Relaxed structures: Rb2PoBr6

Films of Rb2PoBr6 with (111) faces were cut to different thicknesses. Each has the bulk's composition, and bare surfaces. Indices refer to the conventional cell of the ordered crystal (Fm-3m). The in-plane lattice was held at the bulk's, and all atoms relaxed.

Rb2PoBr6 (Fm-3m), relaxed in PBEsol (VASP):
{"group": "Fm-3m", "cell": {"a": 10.822}, "sites": [["Br", "24e", 0, 0, 0.2546], ["Po", "4a", 0, 0, 0], ["Rb", "8c", 0.25, 0.25, 0.25]]}

The (111) surface of Rb2PoBr6 (Fm-3m), 6.2 Å film, relaxed in HSE06 (VASP):
9
Lattice="7.8523 0 0 -3.9262 6.8003 0 0 0 16.1818" pbc="T T F"
Br -1.959 3.403 6.508
Br 1.959 3.403 6.508
Br 0 6.796 6.508
Rb 0 0 6.912
Po 0 4.534 8.091
Rb 3.926 2.267 9.269
Br 0 2.272 9.674
Br -1.959 5.665 9.674
Br 1.959 5.665 9.674

The (111) surface of Rb2PoBr6 (Fm-3m), 6.2 Å film, relaxed in PBEsol (VASP):
9
Lattice="7.6523 0 0 -3.8262 6.6271 0 0 0 16.1818" pbc="T T F"
Br 3.826 0.053 6.506
Br 1.959 3.287 6.506
Br 5.694 3.287 6.506
Rb 0 0 6.908
Po 0 4.418 8.091
Rb 3.826 2.209 9.274
Br 0 2.156 9.676
Br -1.959 5.549 9.676
Br 1.959 5.549 9.676

The (111) surface of Rb2PoBr6 (Fm-3m), 6.2 Å film, relaxed in r2SCAN (VASP):
9
Lattice="7.7558 0 0 -3.8779 6.7167 0 0 0 16.1818" pbc="T T F"
Br 3.878 0.031 6.499
Br 1.966 3.343 6.499
Br 5.79 3.343 6.499
Rb 0 0 6.884
Po 0 4.478 8.091
Rb 3.878 2.239 9.298
Br 0 2.208 9.683
Br -1.966 5.613 9.683
Br 1.966 5.613 9.683

The (111) surface of Rb2PoBr6 (Fm-3m), 12.5 Å film, relaxed in HSE06 (VASP):
18
Lattice="7.8523 0 0 -3.9262 6.8003 0 0 0 22.4297" pbc="T T F"
Br 3.926 0.018 6.439
Br 1.979 3.391 6.439
Br 5.874 3.391 6.439
Rb 0 0 6.871
Po 0 4.534 7.951
Br 0 2.305 9.607
Rb 3.926 2.267 9.624
Br -1.93 5.648 9.607
Br 1.93 5.648 9.607
Br 1.996 1.152 12.822
Br 5.857 1.152 12.822
Rb 0 4.534 12.805
Br 3.926 4.496 12.822
Po 3.926 2.267 14.479
Rb 0 0 15.559
Br -1.947 3.409 15.991
Br 1.947 3.409 15.991
Br 0 6.782 15.991

The (111) surface of Rb2PoBr6 (Fm-3m), 12.5 Å film, relaxed in PBEsol (VASP):
18
Lattice="7.6523 0 0 -3.8262 6.6271 0 0 0 22.4297" pbc="T T F"
Br 3.826 0.084 6.518
Br 1.986 3.272 6.518
Br 5.666 3.272 6.518
Rb 0 0 6.946
Po 0 4.418 8.023
Br 0 2.196 9.687
Rb 3.826 2.209 9.658
Br -1.924 5.529 9.687
Br 1.924 5.529 9.687
Br 1.902 1.098 12.743
Br 5.75 1.098 12.743
Br 3.826 4.431 12.743
Rb 0 4.418 12.772
Po 3.826 2.209 14.406
Rb 0 0 15.484
Br -1.84 3.356 15.912
Br 1.84 3.356 15.912
Br 0 6.543 15.912

The (111) surface of Rb2PoBr6 (Fm-3m), 12.5 Å film, relaxed in r2SCAN (VASP):
18
Lattice="7.7558 0 0 -3.8779 6.7167 0 0 0 22.4297" pbc="T T F"
Br 3.878 0.057 6.465
Br 1.989 3.33 6.465
Br 5.767 3.33 6.465
Rb 0 0 6.879
Po 0 4.478 7.984
Rb 3.878 2.239 9.643
Br 0 2.243 9.651
Br -1.935 5.595 9.651
Br 1.935 5.595 9.651
Br 1.943 1.122 12.779
Br 5.813 1.122 12.779
Rb 0 4.478 12.787
Br 3.878 4.473 12.779
Po 3.878 2.239 14.446
Rb 0 0 15.55
Br -1.889 3.387 15.965
Br 1.889 3.387 15.965
Br 0 6.659 15.965

The (111) surface of Rb2PoBr6 (Fm-3m), 18.7 Å film, relaxed in HSE06 (VASP):
27
Lattice="7.8523 0 0 -3.9262 6.8003 0 0 0 28.6776" pbc="T T F"
Br 3.926 0.017 6.342
Br 1.978 3.392 6.342
Br 5.874 3.392 6.342
Rb 0 0 6.775
Po 0 4.534 7.856
Br 0 2.305 9.514
Rb 3.926 2.267 9.539
Br -1.93 5.648 9.514
Br 1.93 5.648 9.514
Br 1.979 1.142 12.747
Br 5.874 1.142 12.747
Rb 0 4.534 12.721
Br 3.926 4.516 12.747
Po 3.926 2.267 14.339
Br 3.926 0.018 15.93
Br 1.979 3.391 15.93
Br 5.874 3.391 15.93
Rb 0 0 15.957
Rb 3.926 2.267 19.139
Br 0 2.229 19.164
Br -1.996 5.686 19.164
Br 1.996 5.686 19.164
Po 0 0 20.822
Rb 0 4.534 21.902
Br 1.978 1.142 22.335
Br 5.874 1.142 22.335
Br 3.926 4.516 22.335

The (111) surface of Rb2PoBr6 (Fm-3m), 18.7 Å film, relaxed in PBEsol (VASP):
27
Lattice="7.6523 0 0 -3.8262 6.6271 0 0 0 28.6776" pbc="T T F"
Br 3.826 0.081 6.498
Br 1.983 3.273 6.498
Br 5.669 3.273 6.498
Rb 0 0 6.928
Po 0 4.418 8.009
Rb 3.826 2.209 9.644
Br 0 2.196 9.676
Br -1.924 5.529 9.676
Br 1.924 5.529 9.676
Br 1.878 1.084 12.742
Br 5.775 1.084 12.742
Br 3.826 4.459 12.742
Rb 0 4.418 12.769
Po 3.826 2.209 14.339
Rb 0 0 15.908
Br -1.878 3.334 15.935
Br 1.878 3.334 15.935
Br 0 6.586 15.935
Br 0 2.222 19.001
Rb 3.826 2.209 19.034
Br -1.902 5.516 19.001
Br 1.902 5.516 19.001
Po 0 0 20.669
Rb 0 4.418 21.75
Br 1.983 1.145 22.179
Br 5.669 1.145 22.179
Br 3.826 4.337 22.179

The (111) surface of Rb2PoBr6 (Fm-3m), 18.7 Å film, relaxed in r2SCAN (VASP):
27
Lattice="7.7558 0 0 -3.8779 6.7167 0 0 0 28.6776" pbc="T T F"
Br 3.878 0.057 6.415
Br 1.988 3.33 6.415
Br 5.768 3.33 6.415
Rb 0 0 6.831
Po 0 4.478 7.935
Br 0 2.246 9.604
Rb 3.878 2.239 9.596
Br -1.933 5.594 9.604
Br 1.933 5.594 9.604
Br 1.923 1.11 12.74
Br 5.833 1.11 12.74
Br 3.878 4.496 12.74
Rb 0 4.478 12.75
Po 3.878 2.239 14.339
Rb 0 0 15.927
Br -1.923 3.368 15.938
Br 1.923 3.368 15.938
Br 0 6.698 15.938
Br 0 2.232 19.073
Rb 3.878 2.239 19.082
Br -1.945 5.601 19.073
Br 1.945 5.601 19.073
Po 0 0 20.743
Rb 0 4.478 21.847
Br 1.988 1.148 22.262
Br 5.768 1.148 22.262
Br 3.878 4.421 22.262
